Relaxed structures from a DFT study of a neutral C atom on Si's site in H-covered Si(001)-2×1, strained by −3.0% in its plane

They can include metastable forms and reference structures, such as a clean host or a free molecule. Learned potentials proposed many of the starting structures, and made any amorphous part.

A slab (CH48Si223), relaxed in r2SCAN+rVV10 with the first 64 atoms held:
272
Lattice="14.9135 0 0 0 14.9135 0 0 0 32.5" pbc="T T F"
H 1.111 1.864 6
H 2.618 1.864 6
H 4.839 1.864 6
H 6.346 1.864 6
H 8.568 1.864 6
H 10.074 1.864 6
H 12.296 1.864 6
H 13.803 1.864 6
H 1.111 5.593 6
H 2.618 5.593 6
H 4.839 5.593 6
H 6.346 5.593 6
H 8.568 5.593 6
H 10.074 5.593 6
H 12.296 5.593 6
H 13.803 5.593 6
H 1.111 9.321 6
H 2.618 9.321 6
H 4.839 9.321 6
H 6.346 9.321 6
H 8.568 9.321 6
H 10.074 9.321 6
H 12.296 9.321 6
H 13.803 9.321 6
H 1.111 13.049 6
H 2.618 13.049 6
H 4.839 13.049 6
H 6.346 13.049 6
H 8.568 13.049 6
H 10.074 13.049 6
H 12.296 13.049 6
H 13.803 13.049 6
Si 0 1.864 6.993
Si 3.728 1.864 6.993
Si 7.457 1.864 6.993
Si 11.185 1.864 6.993
Si 0 5.593 6.993
Si 3.728 5.593 6.993
Si 7.457 5.593 6.993
Si 11.185 5.593 6.993
Si 0 9.321 6.993
Si 3.728 9.321 6.993
Si 7.457 9.321 6.993
Si 11.185 9.321 6.993
Si 0 13.049 6.993
Si 3.728 13.049 6.993
Si 7.457 13.049 6.993
Si 11.185 13.049 6.993
Si 0 0 8.38
Si 3.728 0 8.38
Si 7.457 0 8.38
Si 11.185 0 8.38
Si 0 3.728 8.38
Si 3.728 3.728 8.38
Si 7.457 3.728 8.38
Si 11.185 3.728 8.38
Si 0 7.457 8.38
Si 3.728 7.457 8.38
Si 7.457 7.457 8.38
Si 11.185 7.457 8.38
Si 0 11.185 8.38
Si 3.728 11.185 8.38
Si 7.457 11.185 8.38
Si 11.185 11.185 8.38
Si 1.864 0 9.763
Si 5.592 0 9.771
Si 9.321 0 9.764
Si 13.049 0 9.77
Si 1.864 3.728 9.764
Si 5.592 3.728 9.772
Si 9.321 3.728 9.765
Si 13.05 3.727 9.772
Si 1.864 7.457 9.765
Si 5.592 7.457 9.772
Si 9.321 7.457 9.765
Si 13.05 7.457 9.771
Si 1.864 11.185 9.764
Si 5.592 11.186 9.772
Si 9.321 11.186 9.765
Si 13.05 11.186 9.772
Si 1.864 1.864 11.148
Si 1.864 5.592 11.15
Si 1.864 9.322 11.15
Si 1.864 13.05 11.148
Si 5.592 1.863 11.163
Si 9.321 1.863 11.151
Si 13.05 1.862 11.163
Si 5.592 5.592 11.163
Si 9.321 5.592 11.151
Si 13.05 5.592 11.162
Si 5.592 9.321 11.163
Si 9.321 9.321 11.151
Si 13.05 9.322 11.162
Si 5.592 13.051 11.163
Si 9.321 13.05 11.15
Si 13.051 13.051 11.163
Si 0.01 1.86 12.545
Si 3.719 1.863 12.545
Si 7.463 1.862 12.545
Si 11.179 1.863 12.545
Si 0.008 5.591 12.546
Si 3.72 5.592 12.546
Si 7.463 5.591 12.545
Si 11.179 5.592 12.545
Si 0.008 9.322 12.546
Si 3.72 9.322 12.546
Si 7.463 9.322 12.545
Si 11.179 9.322 12.545
Si 0.01 13.053 12.545
Si 3.719 13.051 12.545
Si 7.463 13.051 12.545
Si 11.179 13.051 12.545
Si 0.018 0 13.941
Si 3.71 0 13.936
Si 7.467 0 13.937
Si 11.174 0 13.937
Si 0.014 3.723 13.933
Si 3.715 3.727 13.934
Si 7.468 3.726 13.933
Si 11.175 3.727 13.934
Si 0.014 7.456 13.934
Si 3.714 7.457 13.934
Si 7.468 7.456 13.933
Si 11.175 7.457 13.933
Si 0.014 11.189 13.933
Si 3.715 11.187 13.934
Si 7.468 11.187 13.933
Si 11.175 11.187 13.933
Si 5.586 0 15.299
Si 9.321 0 15.349
Si 13.053 0 15.302
Si 1.864 3.723 15.348
Si 5.591 3.725 15.3
Si 9.321 3.725 15.344
Si 13.052 3.722 15.299
Si 1.864 7.457 15.35
Si 5.591 7.457 15.298
Si 9.322 7.457 15.343
Si 13.052 7.457 15.299
Si 1.863 11.19 15.348
Si 5.591 11.188 15.299
Si 9.321 11.189 15.344
Si 13.052 11.191 15.299
Si 1.867 0 15.364
Si 5.585 1.861 16.682
Si 9.321 1.864 16.748
Si 13.052 1.861 16.686
Si 1.863 5.588 16.743
Si 5.59 5.591 16.676
Si 9.322 5.59 16.737
Si 13.057 5.588 16.674
Si 1.863 9.326 16.743
Si 5.59 9.323 16.676
Si 9.322 9.324 16.737
Si 13.057 9.326 16.674
Si 9.321 13.049 16.748
Si 5.585 13.053 16.681
Si 13.052 13.053 16.686
Si 1.867 1.869 16.762
Si 1.867 13.045 16.762
Si 3.767 1.871 18.122
Si 7.417 1.858 18.098
Si 11.219 1.857 18.105
Si 14.878 1.868 18.116
Si 3.759 5.587 18.099
Si 7.424 5.591 18.092
Si 11.223 5.583 18.087
Si 14.882 5.589 18.104
Si 3.759 9.326 18.099
Si 7.424 9.323 18.092
Si 11.223 9.33 18.087
Si 14.882 9.324 18.104
Si 3.767 13.042 18.122
Si 14.878 13.046 18.116
Si 7.417 13.056 18.098
Si 11.219 13.056 18.105
Si 3.778 0 19.505
Si 7.408 0 19.498
Si 11.223 0 19.508
Si 14.861 0 19.503
Si 3.788 3.741 19.515
Si 7.395 3.724 19.479
Si 11.24 3.725 19.487
Si 14.861 3.734 19.508
Si 3.767 7.457 19.475
Si 7.409 7.457 19.474
Si 11.253 7.457 19.454
Si 14.874 7.457 19.489
Si 3.788 11.172 19.515
Si 7.395 11.19 19.479
Si 11.24 11.188 19.487
Si 14.861 11.179 19.508
Si 9.344 7.456 20.735
Si 1.862 0 20.799
Si 9.31 0 20.813
Si 1.865 3.732 20.799
Si 9.312 3.699 20.756
Si 1.868 7.457 20.791
Si 1.865 11.182 20.799
Si 9.312 11.215 20.756
Si 5.581 7.457 20.941
Si 5.598 0 20.983
Si 13.043 0 20.983
Si 13.039 3.74 20.989
Si 5.612 3.754 20.999
Si 13.051 7.457 20.954
Si 5.612 11.16 20.999
Si 13.039 11.174 20.989
Si 9.33 5.577 22.067
Si 9.33 9.336 22.066
Si 1.862 1.865 22.156
Si 9.31 1.873 22.164
Si 1.87 5.597 22.156
Si 1.87 9.317 22.156
Si 1.862 13.048 22.156
Si 9.31 13.04 22.164
Si 5.597 1.874 22.396
Si 13.041 1.869 22.402
Si 5.633 5.641 22.413
Si 13.034 5.619 22.402
Si 5.633 9.272 22.413
Si 13.034 9.294 22.402
Si 5.597 13.04 22.396
Si 13.041 13.045 22.402
Si 11.041 5.614 23.639
Si 7.642 5.815 23.637
Si 7.642 9.099 23.637
Si 11.041 9.3 23.638
Si 0.092 1.866 23.67
Si 3.635 1.866 23.666
Si 7.544 1.926 23.686
Si 11.08 1.874 23.679
Si 0.092 5.599 23.666
Si 3.65 5.603 23.665
Si 0.092 9.314 23.666
Si 3.65 9.311 23.664
Si 0.092 13.047 23.671
Si 3.635 13.047 23.666
Si 7.544 12.988 23.686
Si 11.08 13.04 23.679
C 8.156 7.457 24.509
Si 10.104 7.457 24.741
Si 0.669 0 24.933
Si 3.062 0 24.931
Si 8.108 0 24.929
Si 10.502 0 24.933
Si 0.672 3.734 24.929
Si 3.066 3.736 24.926
Si 10.503 3.758 24.922
Si 8.114 3.871 24.908
Si 0.668 7.457 24.939
Si 3.058 7.457 24.937
Si 8.114 11.043 24.908
Si 0.672 11.179 24.929
Si 3.066 11.178 24.926
Si 10.503 11.156 24.922
H 7.736 7.457 25.524
H 10.375 7.457 26.208
H 0.09 0 26.309
H 3.644 0 26.305
H 7.541 0 26.31
H 11.077 0 26.311
H 0.095 3.737 26.305
H 3.644 3.733 26.303
H 11.089 3.791 26.294
H 7.539 3.854 26.287
H 0.083 7.457 26.312
H 3.643 7.457 26.31
H 7.539 11.059 26.287
H 11.089 11.123 26.294
H 0.096 11.175 26.306
H 3.644 11.181 26.302

A slab (CH48Si223), relaxed in r2SCAN+rVV10 with the first 64 atoms held:
272
Lattice="14.9135 0 0 0 14.9135 0 0 0 32.5" pbc="T T F"
H 1.111 1.864 6
H 2.618 1.864 6
H 4.839 1.864 6
H 6.346 1.864 6
H 8.568 1.864 6
H 10.074 1.864 6
H 12.296 1.864 6
H 13.803 1.864 6
H 1.111 5.593 6
H 2.618 5.593 6
H 4.839 5.593 6
H 6.346 5.593 6
H 8.568 5.593 6
H 10.074 5.593 6
H 12.296 5.593 6
H 13.803 5.593 6
H 1.111 9.321 6
H 2.618 9.321 6
H 4.839 9.321 6
H 6.346 9.321 6
H 8.568 9.321 6
H 10.074 9.321 6
H 12.296 9.321 6
H 13.803 9.321 6
H 1.111 13.049 6
H 2.618 13.049 6
H 4.839 13.049 6
H 6.346 13.049 6
H 8.568 13.049 6
H 10.074 13.049 6
H 12.296 13.049 6
H 13.803 13.049 6
Si 0 1.864 6.993
Si 3.728 1.864 6.993
Si 7.457 1.864 6.993
Si 11.185 1.864 6.993
Si 0 5.593 6.993
Si 3.728 5.593 6.993
Si 7.457 5.593 6.993
Si 11.185 5.593 6.993
Si 0 9.321 6.993
Si 3.728 9.321 6.993
Si 7.457 9.321 6.993
Si 11.185 9.321 6.993
Si 0 13.049 6.993
Si 3.728 13.049 6.993
Si 7.457 13.049 6.993
Si 11.185 13.049 6.993
Si 0 0 8.38
Si 3.728 0 8.38
Si 7.457 0 8.38
Si 11.185 0 8.38
Si 0 3.728 8.38
Si 3.728 3.728 8.38
Si 7.457 3.728 8.38
Si 11.185 3.728 8.38
Si 0 7.457 8.38
Si 3.728 7.457 8.38
Si 7.457 7.457 8.38
Si 11.185 7.457 8.38
Si 0 11.185 8.38
Si 3.728 11.185 8.38
Si 7.457 11.185 8.38
Si 11.185 11.185 8.38
Si 1.863 -0.001 9.765
Si 5.593 0 9.771
Si 9.321 -0.001 9.765
Si 13.05 -0.001 9.771
Si 1.863 3.729 9.765
Si 5.592 3.728 9.771
Si 9.321 3.728 9.765
Si 13.05 3.729 9.771
Si 1.863 7.456 9.765
Si 5.592 7.457 9.771
Si 9.321 7.457 9.765
Si 13.05 7.456 9.771
Si 1.863 11.186 9.765
Si 5.593 11.185 9.771
Si 9.322 11.186 9.765
Si 13.05 11.186 9.771
Si 1.862 1.864 11.149
Si 9.322 1.864 11.15
Si 1.862 9.321 11.149
Si 9.322 9.321 11.15
Si 5.592 1.864 11.162
Si 13.05 1.864 11.161
Si 1.862 5.593 11.151
Si 5.592 5.593 11.163
Si 9.322 5.593 11.15
Si 13.051 5.592 11.162
Si 5.592 9.321 11.162
Si 13.05 9.321 11.161
Si 1.859 13.049 11.152
Si 5.592 13.049 11.163
Si 9.324 13.049 11.152
Si 13.054 13.049 11.164
Si 0.006 1.864 12.545
Si 3.719 1.864 12.543
Si 7.464 1.863 12.543
Si 11.18 1.865 12.544
Si 0.006 5.592 12.549
Si 3.719 5.593 12.545
Si 7.464 5.592 12.544
Si 11.181 5.593 12.545
Si 0.006 9.321 12.546
Si 3.719 9.322 12.543
Si 7.465 9.321 12.543
Si 11.18 9.321 12.544
Si 3.717 13.05 12.542
Si 7.465 13.049 12.545
Si 11.184 13.05 12.546
Si 0.007 13.049 12.557
Si 0.009 0.006 13.943
Si 3.709 -0.001 13.931
Si 7.47 0 13.934
Si 11.179 0.001 13.934
Si 0.011 3.726 13.937
Si 3.714 3.728 13.932
Si 7.47 3.727 13.932
Si 11.177 3.728 13.934
Si 0.011 7.459 13.937
Si 3.714 7.458 13.933
Si 7.47 7.458 13.932
Si 11.177 7.457 13.934
Si 0.009 11.178 13.943
Si 3.709 11.187 13.931
Si 7.47 11.185 13.934
Si 11.18 11.184 13.934
Si 5.587 -0.001 15.29
Si 9.327 -0.001 15.342
Si 13.047 0.007 15.314
Si 1.864 3.726 15.349
Si 5.592 3.727 15.295
Si 9.324 3.727 15.342
Si 13.05 3.726 15.306
Si 1.864 7.459 15.349
Si 5.592 7.458 15.295
Si 9.324 7.458 15.342
Si 13.05 7.459 15.306
Si 5.587 11.187 15.29
Si 9.327 11.186 15.342
Si 13.048 11.178 15.314
Si 1.863 0.006 15.354
Si 1.863 11.179 15.354
Si 5.588 1.86 16.671
Si 9.33 1.862 16.739
Si 13.048 1.871 16.702
Si 1.864 5.593 16.743
Si 5.593 5.593 16.671
Si 9.325 5.593 16.737
Si 13.055 5.593 16.683
Si 5.588 9.325 16.671
Si 9.33 9.323 16.739
Si 13.048 9.314 16.702
Si 1.844 13.049 16.744
Si 5.582 13.049 16.67
Si 9.325 13.049 16.741
Si 13.045 13.049 16.688
Si 1.873 1.87 16.759
Si 1.873 9.315 16.759
Si 3.775 1.877 18.117
Si 7.425 1.851 18.077
Si 11.21 1.872 18.124
Si 14.888 1.867 18.116
Si 3.763 5.592 18.095
Si 7.426 5.593 18.086
Si 11.221 5.592 18.098
Si 14.885 5.593 18.106
Si 3.775 9.308 18.117
Si 7.425 9.335 18.077
Si 11.21 9.312 18.124
Si 14.888 9.318 18.117
Si 3.744 13.049 18.084
Si 7.419 13.05 18.08
Si 11.216 13.049 18.111
Si 14.867 13.05 18.119
Si 11.226 0 19.505
Si 14.847 0.004 19.51
Si 7.413 3.713 19.454
Si 11.232 3.748 19.509
Si 14.889 3.735 19.504
Si 3.807 3.751 19.509
Si 3.807 7.433 19.509
Si 11.231 7.437 19.509
Si 7.412 7.473 19.454
Si 14.889 7.451 19.504
Si 3.757 11.192 19.478
Si 7.402 11.194 19.472
Si 11.226 11.185 19.505
Si 14.847 11.182 19.51
Si 3.757 14.906 19.478
Si 7.402 14.906 19.472
Si 1.854 0 20.792
Si 1.895 3.739 20.802
Si 9.296 3.745 20.781
Si 1.895 7.446 20.802
Si 9.296 7.44 20.781
Si 1.854 11.185 20.792
Si 9.303 11.198 20.784
Si 9.303 14.901 20.784
Si 5.579 11.203 20.937
Si 5.578 14.896 20.936
Si 13.032 0.011 21.002
Si 13.063 3.727 20.969
Si 5.643 3.762 20.98
Si 5.643 7.423 20.981
Si 13.063 7.459 20.969
Si 13.032 11.174 21.002
Si 1.856 1.866 22.149
Si 9.296 1.864 22.116
Si 1.856 9.319 22.148
Si 9.295 9.321 22.115
Si 1.999 5.592 22.175
Si 9.165 5.593 22.173
Si 1.848 13.049 22.151
Si 9.298 13.049 22.163
Si 5.568 1.852 22.326
Si 5.568 9.333 22.326
Si 13.027 1.888 22.424
Si 13.088 5.593 22.374
Si 13.027 9.298 22.424
Si 5.583 13.049 22.378
Si 13.027 13.049 22.414
Si 5.926 5.592 22.46
C 7.653 5.593 23.384
Si 3.641 1.859 23.642
Si 7.503 1.951 23.598
Si 0.169 5.593 23.649
Si 11.067 5.593 23.578
Si 7.502 9.235 23.598
Si 3.641 9.327 23.641
Si 0.097 1.879 23.678
Si 11.031 1.898 23.669
Si 3.842 5.593 23.68
Si 0.097 9.306 23.678
Si 11.031 9.288 23.669
Si 0.084 13.049 23.674
Si 3.625 13.049 23.653
Si 7.525 13.049 23.68
Si 11.059 13.049 23.689
Si 7.977 4.063 24.531
Si 7.976 7.123 24.531
Si 10.351 3.802 24.847
Si 10.351 7.383 24.847
Si 0.672 0.005 24.931
Si 3.065 0.003 24.919
Si 10.473 0.024 24.931
Si 8.08 0.075 24.918
Si 0.738 3.74 24.928
Si 3.137 3.736 24.916
Si 0.738 7.445 24.928
Si 3.137 7.45 24.915
Si 8.08 11.111 24.917
Si 0.672 11.18 24.931
Si 3.065 11.183 24.919
Si 10.472 11.161 24.931
H 7.268 4.274 25.827
H 7.268 6.911 25.827
H 0.099 0.007 26.31
H 3.655 0.003 26.29
H 11.041 0.039 26.31
H 7.496 0.071 26.291
H 3.704 3.676 26.295
H 0.173 3.761 26.31
H 10.769 3.83 26.279
H 0.173 7.424 26.309
H 10.768 7.356 26.279
H 3.704 7.51 26.295
H 7.497 11.113 26.291
H 11.041 11.146 26.31
H 0.1 11.179 26.31
H 3.655 11.182 26.29

A slab (CH48Si223), relaxed in r2SCAN+rVV10 with the first 64 atoms held:
272
Lattice="14.9135 0 0 0 14.9135 0 0 0 32.5" pbc="T T F"
H 1.111 1.864 6
H 2.618 1.864 6
H 4.839 1.864 6
H 6.346 1.864 6
H 8.568 1.864 6
H 10.074 1.864 6
H 12.296 1.864 6
H 13.803 1.864 6
H 1.111 5.593 6
H 2.618 5.593 6
H 4.839 5.593 6
H 6.346 5.593 6
H 8.568 5.593 6
H 10.074 5.593 6
H 12.296 5.593 6
H 13.803 5.593 6
H 1.111 9.321 6
H 2.618 9.321 6
H 4.839 9.321 6
H 6.346 9.321 6
H 8.568 9.321 6
H 10.074 9.321 6
H 12.296 9.321 6
H 13.803 9.321 6
H 1.111 13.049 6
H 2.618 13.049 6
H 4.839 13.049 6
H 6.346 13.049 6
H 8.568 13.049 6
H 10.074 13.049 6
H 12.296 13.049 6
H 13.803 13.049 6
Si 0 1.864 6.993
Si 3.728 1.864 6.993
Si 7.457 1.864 6.993
Si 11.185 1.864 6.993
Si 0 5.593 6.993
Si 3.728 5.593 6.993
Si 7.457 5.593 6.993
Si 11.185 5.593 6.993
Si 0 9.321 6.993
Si 3.728 9.321 6.993
Si 7.457 9.321 6.993
Si 11.185 9.321 6.993
Si 0 13.049 6.993
Si 3.728 13.049 6.993
Si 7.457 13.049 6.993
Si 11.185 13.049 6.993
Si 0 0 8.38
Si 3.728 0 8.38
Si 7.457 0 8.38
Si 11.185 0 8.38
Si 0 3.728 8.38
Si 3.728 3.728 8.38
Si 7.457 3.728 8.38
Si 11.185 3.728 8.38
Si 0 7.457 8.38
Si 3.728 7.457 8.38
Si 7.457 7.457 8.38
Si 11.185 7.457 8.38
Si 0 11.185 8.38
Si 3.728 11.185 8.38
Si 7.457 11.185 8.38
Si 11.185 11.185 8.38
Si 1.864 0 9.764
Si 5.593 -0.001 9.772
Si 9.321 0 9.764
Si 1.864 3.728 9.764
Si 5.593 3.728 9.772
Si 9.321 3.728 9.764
Si 13.049 3.728 9.771
Si 1.864 7.457 9.764
Si 5.593 7.457 9.772
Si 9.321 7.457 9.764
Si 13.049 7.457 9.771
Si 1.864 11.185 9.764
Si 5.593 11.186 9.772
Si 9.321 11.185 9.764
Si 13.049 11.189 9.773
Si 13.049 14.909 9.773
Si 1.864 1.864 11.148
Si 9.321 1.864 11.148
Si 1.864 5.593 11.148
Si 9.321 5.593 11.148
Si 1.864 9.321 11.148
Si 9.321 9.321 11.148
Si 1.864 13.049 11.149
Si 9.321 13.049 11.149
Si 5.593 1.863 11.163
Si 13.049 1.862 11.16
Si 5.593 5.593 11.162
Si 13.049 5.593 11.162
Si 5.593 9.322 11.163
Si 13.049 9.323 11.16
Si 5.593 13.049 11.167
Si 13.049 13.049 11.175
Si 0.007 1.862 12.542
Si 3.72 1.864 12.544
Si 7.466 1.863 12.544
Si 11.179 1.863 12.542
Si 0.008 5.592 12.544
Si 3.72 5.593 12.544
Si 7.465 5.592 12.544
Si 11.177 5.593 12.544
Si 0.007 9.323 12.542
Si 3.72 9.322 12.544
Si 7.466 9.322 12.544
Si 11.179 9.323 12.542
Si 3.718 13.05 12.547
Si 7.467 13.049 12.548
Si 0.015 13.049 12.554
Si 11.17 13.05 12.554
Si 0.019 0.004 13.94
Si 3.712 0.001 13.936
Si 7.474 0.001 13.936
Si 11.166 0.005 13.94
Si 0.012 3.725 13.93
Si 3.715 3.728 13.932
Si 7.471 3.728 13.932
Si 11.174 3.726 13.93
Si 0.012 7.459 13.93
Si 3.715 7.458 13.932
Si 7.471 7.457 13.932
Si 11.173 7.46 13.93
Si 0.019 11.18 13.94
Si 3.712 11.185 13.936
Si 7.474 11.184 13.936
Si 11.166 11.181 13.94
Si 5.593 0.001 15.293
Si 1.861 3.725 15.344
Si 5.593 3.729 15.294
Si 9.324 3.725 15.344
Si 13.049 3.726 15.294
Si 1.861 7.46 15.344
Si 5.593 7.456 15.294
Si 9.324 7.46 15.344
Si 13.049 7.46 15.294
Si 5.593 11.184 15.293
Si 13.049 11.19 15.295
Si 13.049 14.909 15.295
Si 1.868 0.011 15.363
Si 9.317 0.011 15.363
Si 1.868 11.174 15.363
Si 9.317 11.174 15.363
Si 5.593 1.864 16.674
Si 13.05 1.858 16.67
Si 1.855 5.593 16.733
Si 5.593 5.593 16.673
Si 9.33 5.593 16.733
Si 13.049 5.593 16.669
Si 5.593 9.321 16.674
Si 13.049 9.327 16.67
Si 1.85 13.049 16.746
Si 5.593 13.049 16.667
Si 9.335 13.049 16.746
Si 13.049 13.049 16.682
Si 1.877 1.88 16.768
Si 9.308 1.88 16.768
Si 1.877 9.305 16.768
Si 9.308 9.305 16.768
Si 3.789 1.889 18.125
Si 7.397 1.889 18.125
Si 11.226 1.858 18.098
Si 14.873 1.858 18.098
Si 3.752 5.592 18.081
Si 7.433 5.593 18.082
Si 11.225 5.592 18.095
Si 14.874 5.593 18.094
Si 3.789 9.296 18.125
Si 7.397 9.296 18.125
Si 11.226 9.327 18.098
Si 14.873 9.327 18.098
Si 3.756 13.049 18.079
Si 7.429 13.05 18.079
Si 11.229 13.049 18.117
Si 14.87 13.049 18.117
Si 11.245 0.005 19.506
Si 14.854 0.005 19.506
Si 11.247 3.723 19.478
Si 14.852 3.724 19.478
Si 3.819 3.771 19.518
Si 7.367 3.771 19.518
Si 3.819 7.414 19.518
Si 7.367 7.414 19.518
Si 11.247 7.462 19.478
Si 14.852 7.462 19.478
Si 3.77 11.189 19.469
Si 7.416 11.189 19.469
Si 11.245 11.18 19.506
Si 14.854 11.18 19.506
Si 3.77 14.909 19.469
Si 7.416 14.91 19.469
Si 1.865 3.715 20.741
Si 9.32 3.715 20.741
Si 1.865 7.47 20.741
Si 9.32 7.471 20.741
Si 1.866 11.189 20.781
Si 9.32 11.189 20.781
Si 1.866 14.91 20.781
Si 9.32 14.91 20.781
Si 5.593 0.022 20.922
Si 5.593 11.163 20.922
Si 13.049 0.019 21.011
Si 13.049 3.73 20.977
Si 13.049 7.455 20.977
Si 13.049 11.166 21.011
Si 5.593 3.972 21.086
Si 5.593 7.213 21.086
Si 1.875 1.866 22.126
Si 9.31 1.866 22.126
Si 1.936 5.593 22.057
Si 9.25 5.593 22.057
Si 1.875 9.319 22.126
Si 9.31 9.319 22.127
Si 1.863 13.049 22.147
Si 9.322 13.049 22.147
C 5.593 5.593 22.237
Si 5.593 1.925 22.31
Si 5.593 9.261 22.31
Si 13.05 1.898 22.441
Si 13.05 5.593 22.398
Si 13.049 9.287 22.441
Si 5.593 13.05 22.356
Si 13.049 13.049 22.412
Si 3.925 5.593 23.314
Si 7.261 5.594 23.314
Si 3.674 1.843 23.608
Si 7.511 1.843 23.608
Si 0.178 5.592 23.606
Si 11.007 5.593 23.605
Si 3.674 9.343 23.608
Si 7.511 9.343 23.609
Si 3.646 13.049 23.646
Si 7.54 13.049 23.646
Si 0.141 1.896 23.682
Si 11.044 1.896 23.682
Si 0.141 9.289 23.683
Si 11.044 9.29 23.682
Si 0.104 13.049 23.677
Si 11.081 13.049 23.677
Si 3.278 3.818 24.732
Si 7.908 3.819 24.732
Si 3.277 7.367 24.732
Si 7.909 7.367 24.733
Si 0.699 0.011 24.928
Si 3.092 0.007 24.913
Si 8.094 0.007 24.913
Si 10.486 0.011 24.928
Si 0.869 3.778 24.869
Si 10.317 3.779 24.869
Si 0.869 7.407 24.869
Si 10.317 7.407 24.87
Si 0.699 11.174 24.928
Si 3.092 11.179 24.913
Si 8.094 11.179 24.913
Si 10.487 11.175 24.929
H 3.889 3.881 26.094
H 7.297 3.881 26.094
H 3.889 7.305 26.094
H 7.298 7.305 26.095
H 0.134 0.014 26.309
H 3.691 0.014 26.279
H 7.495 0.013 26.279
H 11.052 0.015 26.31
H 0.397 3.817 26.285
H 10.79 3.818 26.285
H 0.397 7.368 26.285
H 10.792 7.369 26.285
H 0.134 11.17 26.31
H 3.691 11.171 26.279
H 7.495 11.171 26.279
H 11.052 11.17 26.31
